Relaxed structures: P21/c LaVO4(001) on Pnnm RuSb2(010)

2 cells of LaVO4(001) on 5 of RuSb2(010), with [100] along [101]; the film is strained by +2.4% and −4.3% in the plane and +1.1% along its normal. The learned potential PET-MAD placed the film on the substrate, for up to three pairs of terminations. DFT then relaxed up to 6 Å on each side of the interface, with the rest of the substrate held and the rest of the film rigid, and the same atoms of each slab alone.

The interface (24 La, 96 O, 35 Ru, 70 Sb and 24 V atoms), relaxed in r2SCAN+rVV10:
249
Lattice="3.2012 5.9599 0 -12.8049 5.9599 0 0 0 57.6" pbc="T T F"
Sb -8.004 4.1 6.873
Sb -4.803 4.1 6.873
Sb -1.602 4.1 6.873
Sb 1.599 4.1 6.873
Sb -8.004 10.06 6.873
Ru -9.603 5.875 8.011
Ru -6.401 5.875 8.011
Ru -3.2 5.875 8.011
Ru 0.001 5.875 8.011
Ru -9.602 11.835 8.011
Sb -1.598 1.877 8.788
Sb -11.202 7.837 8.788
Sb -8 7.837 8.788
Sb -4.799 7.837 8.788
Sb -1.598 7.837 8.788
Sb -9.605 4.862 10.315
Sb -6.404 4.862 10.315
Sb -3.203 4.862 10.315
Sb -0.002 4.862 10.315
Sb -9.605 10.822 10.315
Ru -4.805 2.969 11.23
Ru -1.604 2.969 11.23
Ru -11.207 8.929 11.23
Ru -8.006 8.929 11.23
Ru -4.805 8.929 11.23
Sb 0 1.085 12.182
Sb -9.604 7.045 12.182
Sb -6.402 7.045 12.182
Sb -3.201 7.045 12.182
Sb 0 7.045 12.182
Sb -8.003 4.065 13.634
Sb -4.802 4.065 13.634
Sb -1.601 4.065 13.634
Sb 1.601 4.065 13.634
Sb -8.003 10.025 13.634
Ru 0 0 14.582
Ru -9.604 5.96 14.582
Ru -6.402 5.96 14.582
Ru -3.201 5.96 14.582
Ru 0 5.96 14.582
Sb -1.601 1.895 15.53
Sb -11.204 7.855 15.53
Sb -8.003 7.855 15.53
Sb -4.802 7.855 15.53
Sb -1.601 7.855 15.53
Sb -9.604 4.875 16.982
Sb -6.402 4.875 16.982
Sb -3.201 4.875 16.982
Sb 0 4.875 16.982
Sb -9.604 10.835 16.982
Ru -4.802 2.98 17.93
Ru -1.601 2.98 17.93
Ru 1.601 2.98 17.93
Ru -8.003 8.94 17.93
Ru -4.802 8.94 17.93
Sb 0 1.085 18.878
Sb -9.604 7.045 18.878
Sb -6.402 7.045 18.878
Sb -3.201 7.045 18.878
Sb 0 7.045 18.878
Sb -8.003 4.065 20.331
Sb -4.802 4.065 20.331
Sb -1.601 4.065 20.331
Sb 1.601 4.065 20.331
Sb -8.003 10.025 20.331
Ru 0 0 21.279
Ru -9.604 5.96 21.279
Ru -6.402 5.96 21.279
Ru -3.201 5.96 21.279
Ru 0 5.96 21.279
Sb -1.601 1.895 22.226
Sb -11.204 7.855 22.226
Sb -8.003 7.855 22.226
Sb -4.802 7.855 22.226
Sb -1.601 7.855 22.226
Sb -9.604 4.875 23.679
Sb -6.402 4.875 23.679
Sb -3.201 4.875 23.679
Sb 0 4.875 23.679
Sb -9.604 10.835 23.679
Ru -4.804 3.002 24.623
Ru 1.597 2.991 24.64
Ru -4.792 8.962 24.628
Ru -1.613 2.993 24.658
Ru -8.002 8.934 24.654
Sb -9.628 7.054 25.526
Sb -6.372 7.06 25.546
Sb -0.011 7.058 25.545
Sb -0.026 1.115 25.559
Sb -3.189 7.072 25.597
Sb -8.047 10.158 26.947
Sb -8 4.107 27.025
Sb -4.763 4.146 26.987
Sb 1.57 4.073 27.05
Sb -1.612 4.085 27.1
Ru 0.01 6.018 27.842
Ru -0.044 0.075 27.863
Ru -9.667 6.013 27.852
Ru -6.349 6.043 27.886
Ru -3.172 6.082 27.957
Sb -8.055 7.82 28.593
Sb -1.514 7.95 28.839
Sb -1.643 1.855 29.046
Sb -11.269 7.816 28.97
Sb -4.795 7.923 28.956
O -2.796 5.193 30.461
O -8.637 8.251 30.551
O -9.431 10.92 31.123
O 0.274 4.208 31.224
O -6.267 7.232 31.305
O -3.142 7.779 31.447
V -2.395 6.291 31.714
V -8.679 9.546 31.712
La -3.887 3.365 31.904
La -10.193 6.567 31.98
O -0.73 6.82 32.019
O -5.93 4.534 32.105
O -7.084 10.088 32.109
O 0.527 1.575 32.294
La 1.508 6.071 32.391
La -4.878 9.039 32.448
V -0.073 3.181 32.487
V -6.447 6.131 32.524
O -1.735 2.817 32.842
O -8.102 5.828 32.946
O -9.571 8.752 32.948
O -3.14 5.511 33.037
O 0.637 4.011 33.807
O -5.658 6.948 33.804
O -9.572 11.269 34.021
O -3.198 8.28 34.056
O -3.865 3.359 34.601
O -10.267 6.446 34.59
O 0.862 6.706 34.698
O -5.573 9.689 34.707
V -5.46 3.137 35.2
V -11.861 6.127 35.193
La -3.897 6.187 35.364
La -10.329 9.187 35.353
O -5.984 4.735 35.541
O -1.628 5.389 35.55
O -8.045 8.361 35.535
O 0.408 1.744 35.572
La -1.676 2.908 35.747
La -8.079 5.876 35.766
V -0.018 5.898 35.918
V -6.437 8.87 35.928
O 0.678 4.474 36.508
O -5.724 7.454 36.508
O -2.445 8.04 36.494
O -8.847 11.02 36.494
O 0.155 6.968 37.216
O -6.247 9.948 37.216
O -3.364 3.784 37.354
O -9.767 6.763 37.354
O -0.766 2.717 38.08
O -7.168 5.697 38.08
O -3.888 6.277 38.064
O -10.29 9.257 38.064
V -3.186 4.855 38.658
V -9.588 7.835 38.658
La -1.526 7.856 38.804
La -7.928 10.836 38.804
O -1.581 5.385 39.049
O 2.766 6.025 38.984
O -7.983 8.364 39.049
O -3.637 9.005 38.984
La 0.692 4.553 39.192
La -5.711 7.533 39.192
V -0.962 1.638 39.375
V -7.364 4.618 39.375
O -2.553 1.296 39.942
O -4.07 4.055 39.882
O -8.955 4.276 39.942
O -10.472 7.035 39.882
O -0.087 2.422 40.609
O -6.489 5.402 40.609
O -3.985 6.726 40.817
O -10.387 9.706 40.817
O 0.002 5.089 41.541
O -1.518 7.852 41.481
O -6.4 8.069 41.541
O -7.92 10.832 41.481
V -3.107 7.508 42.051
V -9.509 10.488 42.051
La -4.767 4.595 42.231
La -11.17 7.575 42.231
O -2.491 3.762 42.374
O 2.766 6.099 42.443
O -8.893 6.742 42.374
O -3.637 9.079 42.443
La -2.549 1.29 42.62
La -8.952 4.27 42.62
V -0.884 4.287 42.763
V -7.286 7.267 42.763
O -3.31 6.43 43.347
O -9.713 9.41 43.347
O -0.187 2.863 43.36
O -6.589 5.843 43.36
O -0.71 5.358 44.068
O -7.112 8.338 44.068
O -4.229 2.173 44.207
O -10.632 5.153 44.207
O -1.631 1.107 44.932
O -8.033 4.086 44.932
O -4.753 4.667 44.916
O -11.156 7.646 44.916
V -4.025 3.256 45.491
V -10.427 6.236 45.491
La -2.377 6.254 45.658
La -8.779 9.234 45.658
O -2.42 3.784 45.847
O 1.931 4.407 45.819
O -8.823 6.764 45.847
O -4.471 7.387 45.819
La -0.163 2.943 46.081
La -6.566 5.923 46.081
V 1.402 5.98 46.209
V -5 8.96 46.209
O -4.848 2.448 46.742
O -11.25 5.428 46.742
O -0.189 5.682 46.826
O -6.591 8.662 46.826
O -0.873 0.806 47.379
O -7.275 3.786 47.379
O -4.77 5.193 47.652
O -11.172 8.173 47.652
O -0.957 3.447 48.361
O -7.36 6.427 48.361
O -2.345 6.365 48.518
O -8.747 9.345 48.518
La -5.559 3.128 49.01
V -3.991 6.003 48.951
La -11.962 6.108 49.01
V -10.393 8.983 48.951
O 1.869 4.616 49.325
O -4.534 7.596 49.325
La -0.226 5.645 49.385
La -6.629 8.625 49.385
O -3.361 2.19 49.558
O -9.764 5.17 49.558
V -1.688 2.756 49.768
V -8.09 5.737 49.768
O -0.905 1.324 50.214
O -7.307 4.304 50.214
O -4.223 4.922 50.173
O -10.625 7.902 50.173
O -1.365 4.05 50.801
O -7.767 7.03 50.801

The strained slab of P21/c LaVO4(001) alone (24 La, 96 O and 24 V atoms), relaxed in r2SCAN+rVV10:
144
Lattice="3.2012 5.9599 0 -12.8049 5.9599 0 0 0 33.6" pbc="T T F"
O -2.71 5.094 6.715
O -9.11 8.074 6.714
O 0.129 4.264 7.327
O -6.273 7.245 7.328
O -3.225 7.798 7.307
O -9.629 10.778 7.306
V -2.399 6.391 7.745
V -8.801 9.372 7.745
O -0.727 6.986 7.955
O -7.129 9.968 7.955
La -3.852 3.509 8.119
La -10.253 6.491 8.119
O 0.463 1.581 8.159
O -5.939 4.562 8.158
V -0.085 3.172 8.543
La 1.465 6.041 8.486
V -6.486 6.153 8.543
La -4.937 9.023 8.486
O -1.729 2.808 8.981
O -8.131 5.788 8.982
O -3.115 5.696 9.153
O -9.517 8.676 9.153
O 0.701 3.972 9.844
O -5.701 6.953 9.845
O -3.191 8.354 10.115
O -9.593 11.333 10.115
O -3.878 3.451 10.689
O -10.28 6.432 10.689
O 0.79 6.705 10.771
O -5.612 9.685 10.772
V -5.474 3.17 11.298
V -11.877 6.15 11.297
La -3.917 6.218 11.437
La -10.319 9.198 11.437
O 0.398 1.772 11.663
O -6.004 4.753 11.663
O -1.658 5.376 11.664
O -8.06 8.356 11.663
La -1.7 2.9 11.848
La -8.102 5.881 11.848
V -0.051 5.898 12.018
V -6.453 8.878 12.018
O 0.669 4.485 12.595
O -5.734 7.465 12.595
O -2.454 8.052 12.582
O -8.857 11.032 12.582
O 0.146 6.98 13.303
O -6.257 9.96 13.303
O -3.373 3.795 13.441
O -9.776 6.775 13.441
O -0.775 2.729 14.167
O -7.177 5.709 14.167
O -3.897 6.289 14.151
O -10.3 9.269 14.151
V -3.195 4.867 14.745
V -9.598 7.847 14.745
La -1.535 7.868 14.891
La -7.938 10.847 14.891
O -1.59 5.396 15.137
O 2.757 6.037 15.071
O -7.992 8.376 15.137
O -3.646 9.017 15.071
La 0.682 4.565 15.279
La -5.72 7.545 15.279
V -0.971 1.649 15.463
V -7.374 4.629 15.463
O -2.562 1.307 16.03
O -4.079 4.066 15.969
O -8.964 4.287 16.03
O -10.481 7.046 15.969
O -0.096 2.433 16.696
O -6.498 5.413 16.696
O -3.994 6.738 16.905
O -10.397 9.718 16.905
O -0.007 5.1 17.629
O -1.527 7.863 17.568
O -6.41 8.08 17.629
O -7.929 10.843 17.568
V -3.116 7.519 18.138
V -9.519 10.499 18.138
La -4.776 4.607 18.319
La -11.179 7.587 18.319
O -2.5 3.774 18.462
O 2.756 6.11 18.53
O -8.902 6.754 18.462
O -3.646 9.09 18.53
La -2.558 1.302 18.707
La -8.961 4.282 18.707
V -0.893 4.298 18.85
V -7.296 7.278 18.85
O -0.196 2.875 19.448
O -6.599 5.855 19.448
O -3.319 6.441 19.434
O -9.722 9.421 19.434
O -0.719 5.369 20.155
O -7.122 8.349 20.155
O -4.239 2.184 20.294
O -10.641 5.164 20.294
O -1.64 1.118 21.02
O -8.042 4.098 21.02
O -4.762 4.678 21.004
O -11.165 7.658 21.004
V -4.034 3.267 21.578
V -10.436 6.247 21.578
La -2.386 6.265 21.745
La -8.789 9.245 21.745
O -2.429 3.795 21.934
O 1.922 4.418 21.907
O -8.832 6.775 21.934
O -4.481 7.398 21.907
La -0.173 2.955 22.168
La -6.575 5.934 22.168
V 1.393 5.992 22.296
V -5.009 8.972 22.296
O -4.857 2.459 22.83
O -11.26 5.439 22.83
O -0.198 5.694 22.914
O -6.601 8.674 22.914
O -0.882 0.817 23.466
O -7.285 3.797 23.466
O -4.779 5.204 23.739
O -11.182 8.184 23.739
O -0.966 3.458 24.448
O -7.369 6.438 24.448
O -2.354 6.376 24.605
O -8.756 9.356 24.605
V -4 6.014 25.038
V -10.403 8.994 25.038
La -5.568 3.14 25.097
La -11.971 6.12 25.097
O 1.86 4.628 25.412
O -4.543 7.608 25.412
La -0.236 5.657 25.473
La -6.638 8.637 25.473
O -3.371 2.202 25.645
O -9.773 5.182 25.645
V -1.697 2.768 25.856
V -8.1 5.748 25.856
O -0.914 1.335 26.301
O -7.317 4.315 26.301
O -4.232 4.934 26.26
O -10.635 7.913 26.26
O -1.374 4.062 26.889
O -7.777 7.042 26.889
